Relaxed structures from a DFT study of SiI2CH3 adsorbed on Si-terminated PtSi(011) (axes b < a < c)

They can include metastable forms and reference structures, such as a clean host or a free molecule. Learned potentials proposed many of the starting structures, and made any amorphous part.

A slab (CH3I2Pt48Si49), relaxed in rev-vdW-DF2 with the first 48 atoms held:
103
Lattice="13.2958 0 0 -5.9615 11.8844 0 0 0 25" pbc="T T F"
Si 6.135 1.099 6
Si 12.101 1.52 6
Si 1.321 4.07 6
Si 7.286 4.491 6
Si -3.494 7.041 6
Si 2.472 7.462 6
Si 4.988 10.012 6
Si -2.342 10.433 6
Pt 3.877 0.831 6.859
Pt 8.06 2.352 6.859
Pt -0.938 3.802 6.859
Pt 3.245 5.323 6.859
Pt 7.544 6.773 6.859
Pt -1.569 8.294 6.859
Pt 2.729 9.744 6.859
Pt 6.912 11.265 6.859
Pt 10.164 0.376 7.21
Pt 1.167 1.826 7.21
Pt 5.35 3.347 7.21
Pt 9.648 4.797 7.21
Pt 0.535 6.318 7.21
Pt 4.834 7.768 7.21
Pt -4.279 9.289 7.21
Pt 0.019 10.739 7.21
Si 7.906 0.108 8.069
Si 10.422 2.658 8.069
Si 3.091 3.079 8.069
Si 5.607 5.629 8.069
Si -1.723 6.051 8.069
Si 0.793 8.601 8.069
Si 6.758 9.022 8.069
Si -4.021 11.572 8.069
Si 4.608 0.151 9.099
Si 7.124 2.701 9.099
Si -0.206 3.122 9.099
Si 2.31 5.672 9.099
Si 8.275 6.093 9.099
Si -2.505 8.643 9.099
Si 3.461 9.065 9.099
Si 5.977 11.615 9.099
Pt 0.567 0.984 9.958
Pt 4.866 2.433 9.958
Pt 9.049 3.955 9.958
Pt 0.051 5.405 9.958
Pt 4.234 6.926 9.958
Pt 8.533 8.376 9.958
Pt -0.58 9.897 9.958
Pt 3.719 11.347 9.958
Pt 6.954 0.474 10.268
Pt 11.175 1.968 10.265
Pt 2.139 3.443 10.264
Pt 6.356 4.937 10.268
Pt -2.672 6.412 10.259
Pt 1.546 7.909 10.265
Pt 5.791 9.394 10.263
Pt -3.268 10.879 10.278
Si 2.848 1.303 11.127
Si 8.946 1.635 11.124
Si -1.966 4.269 11.12
Si 4.122 4.608 11.132
Si 6.521 7.246 11.061
Si -0.684 7.581 11.124
Si 1.695 10.213 11.121
Si 7.789 10.566 11.112
Si -0.421 1.233 12.287
Si 5.532 1.642 12.298
Si 8.062 4.168 12.279
Si 0.729 4.622 12.295
Si 3.217 7.166 12.285
Si 9.22 7.574 12.28
Si -1.584 10.137 12.29
Si 4.391 10.556 12.278
Pt 10.548 0.972 13.043
Pt 10.037 5.39 13.041
Pt 5.21 8.361 13.045
Pt 0.402 11.339 13.047
Pt 1.556 2.442 13.052
Pt 5.73 3.939 13.053
Pt 7.253 6.352 13.127
Pt 0.907 6.929 13.061
Pt -3.919 9.876 13.068
Pt 3.572 0.416 13.204
Pt 7.845 1.889 13.21
Pt -1.229 3.394 13.199
Pt 3.033 4.88 13.239
Pt -1.785 7.846 13.209
Pt 2.439 9.345 13.201
Pt 6.693 10.833 13.206
Si 5 6.121 14.075
Si 7.46 8.649 14.066
Si 1.294 0.18 14.166
Si 3.815 2.706 14.193
Si 9.786 3.133 14.166
Si -0.996 5.68 14.174
Si 0.154 9.097 14.169
Si 2.68 11.629 14.175
Si 7.571 8.317 16.392
I 5.505 6.948 16.997
I 9.555 7.012 17.065
H 6.542 10.423 17.173
H -4.966 10.51 17.2
C 7.461 9.873 17.428
H 7.462 9.636 18.5

A slab (CH3I2Pt48Si49), relaxed in rev-vdW-DF2 with the first 48 atoms held:
103
Lattice="13.2958 0 0 -5.9615 11.8844 0 0 0 25" pbc="T T F"
Si 6.135 1.099 6
Si 12.101 1.52 6
Si 1.321 4.07 6
Si 7.286 4.491 6
Si -3.494 7.041 6
Si 2.472 7.462 6
Si 4.988 10.012 6
Si -2.342 10.433 6
Pt 3.877 0.831 6.859
Pt 8.06 2.352 6.859
Pt -0.938 3.802 6.859
Pt 3.245 5.323 6.859
Pt 7.544 6.773 6.859
Pt -1.569 8.294 6.859
Pt 2.729 9.744 6.859
Pt 6.912 11.265 6.859
Pt 10.164 0.376 7.21
Pt 1.167 1.826 7.21
Pt 5.35 3.347 7.21
Pt 9.648 4.797 7.21
Pt 0.535 6.318 7.21
Pt 4.834 7.768 7.21
Pt -4.279 9.289 7.21
Pt 0.019 10.739 7.21
Si 7.906 0.108 8.069
Si 10.422 2.658 8.069
Si 3.091 3.079 8.069
Si 5.607 5.629 8.069
Si -1.723 6.051 8.069
Si 0.793 8.601 8.069
Si 6.758 9.022 8.069
Si -4.021 11.572 8.069
Si 4.608 0.151 9.099
Si 7.124 2.701 9.099
Si -0.206 3.122 9.099
Si 2.31 5.672 9.099
Si 8.275 6.093 9.099
Si -2.505 8.643 9.099
Si 3.461 9.065 9.099
Si 5.977 11.615 9.099
Pt 0.567 0.984 9.958
Pt 4.866 2.433 9.958
Pt 9.049 3.955 9.958
Pt 0.051 5.405 9.958
Pt 4.234 6.926 9.958
Pt 8.533 8.376 9.958
Pt -0.58 9.897 9.958
Pt 3.719 11.347 9.958
Pt 6.951 0.472 10.265
Pt 11.172 1.971 10.263
Pt 2.136 3.447 10.272
Pt 6.358 4.939 10.267
Pt -2.678 6.417 10.266
Pt 1.545 7.914 10.269
Pt 5.806 9.384 10.268
Pt -3.259 10.875 10.264
Si 2.861 1.3 11.098
Si 8.94 1.641 11.12
Si -1.973 4.274 11.125
Si 4.128 4.617 11.126
Si 6.511 7.24 11.129
Si -0.688 7.582 11.123
Si 1.693 10.215 11.122
Si 7.797 10.554 11.088
Si -0.455 1.234 12.284
Si 5.54 1.655 12.283
Si 8.041 4.207 12.295
Si 0.71 4.623 12.286
Si 3.223 7.17 12.295
Si 9.189 7.589 12.291
Si -1.595 10.144 12.281
Si 4.36 10.564 12.281
Pt 1.533 2.422 13.038
Pt 10.023 5.409 13.049
Pt 0.892 6.934 13.05
Pt 5.194 8.377 13.042
Pt 0.383 11.346 13.045
Pt 10.529 0.984 13.055
Pt 5.721 3.962 13.062
Pt -3.923 9.896 13.072
Pt 3.588 0.441 13.194
Pt 7.833 1.904 13.201
Pt -1.243 3.407 13.211
Pt 3.009 4.877 13.201
Pt 7.235 6.378 13.223
Pt -1.804 7.862 13.201
Pt 2.414 9.346 13.207
Pt 6.674 10.814 13.161
Si 1.307 0.17 14.079
Si 3.8 2.72 14.128
Si 7.467 8.68 14.131
Si 9.767 3.15 14.168
Si -1.004 5.703 14.165
Si 4.951 6.118 14.19
Si 0.134 9.097 14.174
Si 2.656 11.634 14.172
Si 0.824 0.392 16.366
H 11.667 0.642 16.365
H -0.81 2.232 16.415
C 12.498 1.207 16.816
I 8.176 9.966 17.313
I 2.675 1.687 17.407
H 12.371 1.239 17.907

A slab (CH3I2Pt48Si49), relaxed in rev-vdW-DF2 with the first 48 atoms held:
103
Lattice="13.2958 0 0 -5.9615 11.8844 0 0 0 25" pbc="T T F"
Si 6.135 1.099 6
Si 12.101 1.52 6
Si 1.321 4.07 6
Si 7.286 4.491 6
Si -3.494 7.041 6
Si 2.472 7.462 6
Si 4.988 10.012 6
Si -2.342 10.433 6
Pt 3.877 0.831 6.859
Pt 8.06 2.352 6.859
Pt -0.938 3.802 6.859
Pt 3.245 5.323 6.859
Pt 7.544 6.773 6.859
Pt -1.569 8.294 6.859
Pt 2.729 9.744 6.859
Pt 6.912 11.265 6.859
Pt 10.164 0.376 7.21
Pt 1.167 1.826 7.21
Pt 5.35 3.347 7.21
Pt 9.648 4.797 7.21
Pt 0.535 6.318 7.21
Pt 4.834 7.768 7.21
Pt -4.279 9.289 7.21
Pt 0.019 10.739 7.21
Si 7.906 0.108 8.069
Si 10.422 2.658 8.069
Si 3.091 3.079 8.069
Si 5.607 5.629 8.069
Si -1.723 6.051 8.069
Si 0.793 8.601 8.069
Si 6.758 9.022 8.069
Si -4.021 11.572 8.069
Si 4.608 0.151 9.099
Si 7.124 2.701 9.099
Si -0.206 3.122 9.099
Si 2.31 5.672 9.099
Si 8.275 6.093 9.099
Si -2.505 8.643 9.099
Si 3.461 9.065 9.099
Si 5.977 11.615 9.099
Pt 0.567 0.984 9.958
Pt 4.866 2.433 9.958
Pt 9.049 3.955 9.958
Pt 0.051 5.405 9.958
Pt 4.234 6.926 9.958
Pt 8.533 8.376 9.958
Pt -0.58 9.897 9.958
Pt 3.719 11.347 9.958
Pt 6.951 0.472 10.265
Pt 11.172 1.971 10.263
Pt 2.136 3.447 10.272
Pt 6.358 4.939 10.267
Pt -2.678 6.417 10.266
Pt 1.545 7.914 10.269
Pt 5.806 9.384 10.268
Pt -3.259 10.875 10.264
Si 2.861 1.3 11.098
Si 8.94 1.641 11.12
Si -1.973 4.274 11.125
Si 4.128 4.617 11.126
Si 6.511 7.239 11.13
Si -0.688 7.582 11.123
Si 1.693 10.215 11.122
Si 7.797 10.554 11.087
Si -0.455 1.234 12.284
Si 5.54 1.655 12.283
Si 8.042 4.207 12.295
Si 0.71 4.623 12.286
Si 3.223 7.169 12.295
Si 9.189 7.588 12.291
Si -1.595 10.144 12.281
Si 4.36 10.563 12.281
Pt 1.533 2.422 13.039
Pt 10.023 5.409 13.05
Pt 0.892 6.934 13.05
Pt 5.194 8.377 13.042
Pt 0.383 11.346 13.045
Pt 10.529 0.984 13.055
Pt 5.722 3.962 13.061
Pt -3.923 9.896 13.072
Pt 3.588 0.441 13.194
Pt 7.833 1.904 13.201
Pt -1.243 3.406 13.211
Pt 3.009 4.876 13.201
Pt 7.235 6.378 13.223
Pt -1.804 7.862 13.201
Pt 2.414 9.346 13.207
Pt 6.674 10.814 13.16
Si 1.307 0.169 14.078
Si 3.801 2.72 14.129
Si 7.467 8.68 14.13
Si 9.767 3.149 14.168
Si -1.003 5.703 14.166
Si 4.951 6.118 14.19
Si 0.134 9.096 14.174
Si 2.656 11.634 14.172
Si 0.82 0.384 16.365
H 11.664 0.632 16.361
H -0.815 2.223 16.418
C 12.493 1.196 16.816
I 8.171 9.954 17.305
I 2.67 1.675 17.414
H 12.364 1.225 17.907

A slab (CH3I2Pt48Si49), relaxed in rev-vdW-DF2 with the first 48 atoms held:
103
Lattice="13.2958 0 0 -5.9615 11.8844 0 0 0 25" pbc="T T F"
Si 6.135 1.099 6
Si 12.101 1.52 6
Si 1.321 4.07 6
Si 7.286 4.491 6
Si -3.494 7.041 6
Si 2.472 7.462 6
Si 4.988 10.012 6
Si -2.342 10.433 6
Pt 3.877 0.831 6.859
Pt 8.06 2.352 6.859
Pt -0.938 3.802 6.859
Pt 3.245 5.323 6.859
Pt 7.544 6.773 6.859
Pt -1.569 8.294 6.859
Pt 2.729 9.744 6.859
Pt 6.912 11.265 6.859
Pt 10.164 0.376 7.21
Pt 1.167 1.826 7.21
Pt 5.35 3.347 7.21
Pt 9.648 4.797 7.21
Pt 0.535 6.318 7.21
Pt 4.834 7.768 7.21
Pt -4.279 9.289 7.21
Pt 0.019 10.739 7.21
Si 7.906 0.108 8.069
Si 10.422 2.658 8.069
Si 3.091 3.079 8.069
Si 5.607 5.629 8.069
Si -1.723 6.051 8.069
Si 0.793 8.601 8.069
Si 6.758 9.022 8.069
Si -4.021 11.572 8.069
Si 4.608 0.151 9.099
Si 7.124 2.701 9.099
Si -0.206 3.122 9.099
Si 2.31 5.672 9.099
Si 8.275 6.093 9.099
Si -2.505 8.643 9.099
Si 3.461 9.065 9.099
Si 5.977 11.615 9.099
Pt 0.567 0.984 9.958
Pt 4.866 2.433 9.958
Pt 9.049 3.955 9.958
Pt 0.051 5.405 9.958
Pt 4.234 6.926 9.958
Pt 8.533 8.376 9.958
Pt -0.58 9.897 9.958
Pt 3.719 11.347 9.958
Pt 6.941 0.477 10.264
Pt 11.178 1.969 10.272
Pt 2.141 3.444 10.269
Pt 6.36 4.939 10.265
Pt -2.676 6.412 10.267
Pt 1.543 7.912 10.268
Pt 5.808 9.384 10.263
Pt -3.266 10.882 10.266
Si 2.845 1.299 11.123
Si 8.934 1.655 11.098
Si -1.964 4.274 11.126
Si 4.131 4.608 11.122
Si 6.514 7.242 11.121
Si -0.689 7.581 11.129
Si 1.697 10.216 11.087
Si 7.799 10.552 11.125
Si -0.427 1.222 12.286
Si 5.541 1.637 12.28
Si 8.051 4.209 12.283
Si 0.723 4.609 12.295
Si 3.246 7.148 12.281
Si 9.209 7.589 12.295
Si -1.578 10.13 12.291
Si 4.401 10.546 12.284
Pt 10.532 0.971 13.039
Pt 1.557 2.421 13.05
Pt 5.729 3.944 13.045
Pt 0.918 6.913 13.042
Pt -3.9 9.898 13.05
Pt 10.031 5.405 13.061
Pt 5.214 8.367 13.055
Pt 0.402 11.329 13.071
Pt 3.595 0.427 13.201
Pt 7.84 1.92 13.193
Pt -1.232 3.391 13.201
Pt 3.031 4.863 13.207
Pt 7.245 6.37 13.201
Pt -1.784 7.841 13.223
Pt 2.433 9.329 13.16
Pt 6.696 10.815 13.211
Si 9.782 3.131 14.128
Si 0.17 9.081 14.13
Si 2.659 11.643 14.078
Si 1.306 0.174 14.166
Si 3.83 2.713 14.174
Si -0.992 5.683 14.19
Si 4.967 6.104 14.172
Si 7.491 8.657 14.168
H 4.393 9.23 16.367
H 5.447 10.675 16.419
Si 3.069 11.308 16.366
C 4.525 10.225 16.819
I 0.994 10.286 17.308
I 9.35 1.659 17.41
H 4.61 10.125 17.91

A slab (CH3I2Pt48Si49), relaxed in rev-vdW-DF2 with the first 48 atoms held:
103
Lattice="13.2958 0 0 -5.9615 11.8844 0 0 0 25" pbc="T T F"
Si 6.135 1.099 6
Si 12.101 1.52 6
Si 1.321 4.07 6
Si 7.286 4.491 6
Si -3.494 7.041 6
Si 2.472 7.462 6
Si 4.988 10.012 6
Si -2.342 10.433 6
Pt 3.877 0.831 6.859
Pt 8.06 2.352 6.859
Pt -0.938 3.802 6.859
Pt 3.245 5.323 6.859
Pt 7.544 6.773 6.859
Pt -1.569 8.294 6.859
Pt 2.729 9.744 6.859
Pt 6.912 11.265 6.859
Pt 10.164 0.376 7.21
Pt 1.167 1.826 7.21
Pt 5.35 3.347 7.21
Pt 9.648 4.797 7.21
Pt 0.535 6.318 7.21
Pt 4.834 7.768 7.21
Pt -4.279 9.289 7.21
Pt 0.019 10.739 7.21
Si 7.906 0.108 8.069
Si 10.422 2.658 8.069
Si 3.091 3.079 8.069
Si 5.607 5.629 8.069
Si -1.723 6.051 8.069
Si 0.793 8.601 8.069
Si 6.758 9.022 8.069
Si -4.021 11.572 8.069
Si 4.608 0.151 9.099
Si 7.124 2.701 9.099
Si -0.206 3.122 9.099
Si 2.31 5.672 9.099
Si 8.275 6.093 9.099
Si -2.505 8.643 9.099
Si 3.461 9.065 9.099
Si 5.977 11.615 9.099
Pt 0.567 0.984 9.958
Pt 4.866 2.433 9.958
Pt 9.049 3.955 9.958
Pt 0.051 5.405 9.958
Pt 4.234 6.926 9.958
Pt 8.533 8.376 9.958
Pt -0.58 9.897 9.958
Pt 3.719 11.347 9.958
Pt 6.955 0.471 10.268
Pt 11.175 1.969 10.264
Pt 2.139 3.444 10.264
Pt 6.359 4.937 10.259
Pt -2.671 6.414 10.255
Pt 1.551 7.912 10.265
Pt 5.795 9.389 10.266
Pt -3.265 10.885 10.268
Si 2.847 1.304 11.125
Si 8.945 1.638 11.121
Si -1.97 4.271 11.121
Si 4.127 4.613 11.122
Si 6.506 7.24 11.099
Si -0.681 7.582 11.122
Si 1.7 10.212 11.124
Si 7.788 10.568 11.106
Si -0.425 1.237 12.285
Si 5.539 1.638 12.293
Si 8.056 4.183 12.283
Si 0.72 4.621 12.292
Si 3.243 7.163 12.294
Si 9.215 7.582 12.286
Si -1.57 10.138 12.284
Si 4.404 10.545 12.285
Pt 10.547 0.974 13.039
Pt 5.727 3.949 13.029
Pt 10.033 5.399 13.035
Pt 0.915 6.931 13.048
Pt -3.903 9.895 13.032
Pt 1.553 2.436 13.051
Pt 5.221 8.357 13.091
Pt 0.409 11.336 13.051
Pt 3.582 0.422 13.202
Pt 7.842 1.894 13.204
Pt -1.236 3.4 13.204
Pt 3.023 4.87 13.205
Pt 7.24 6.367 13.174
Pt -1.786 7.846 13.207
Pt 2.45 9.342 13.203
Pt 6.7 10.836 13.205
Si 7.492 8.681 14.089
Si 1.298 0.179 14.151
Si 3.824 2.717 14.171
Si 9.783 3.13 14.166
Si -0.998 5.691 14.169
Si 4.956 6.104 14.158
Si 0.162 9.086 14.166
Si 2.686 11.631 14.171
Si 7.882 8.39 16.388
H -3.069 9.109 16.629
I 8.324 5.97 16.776
H -4.197 10.457 16.974
C -4.012 9.383 17.127
I 5.735 9.007 17.455
H -3.929 9.182 18.204
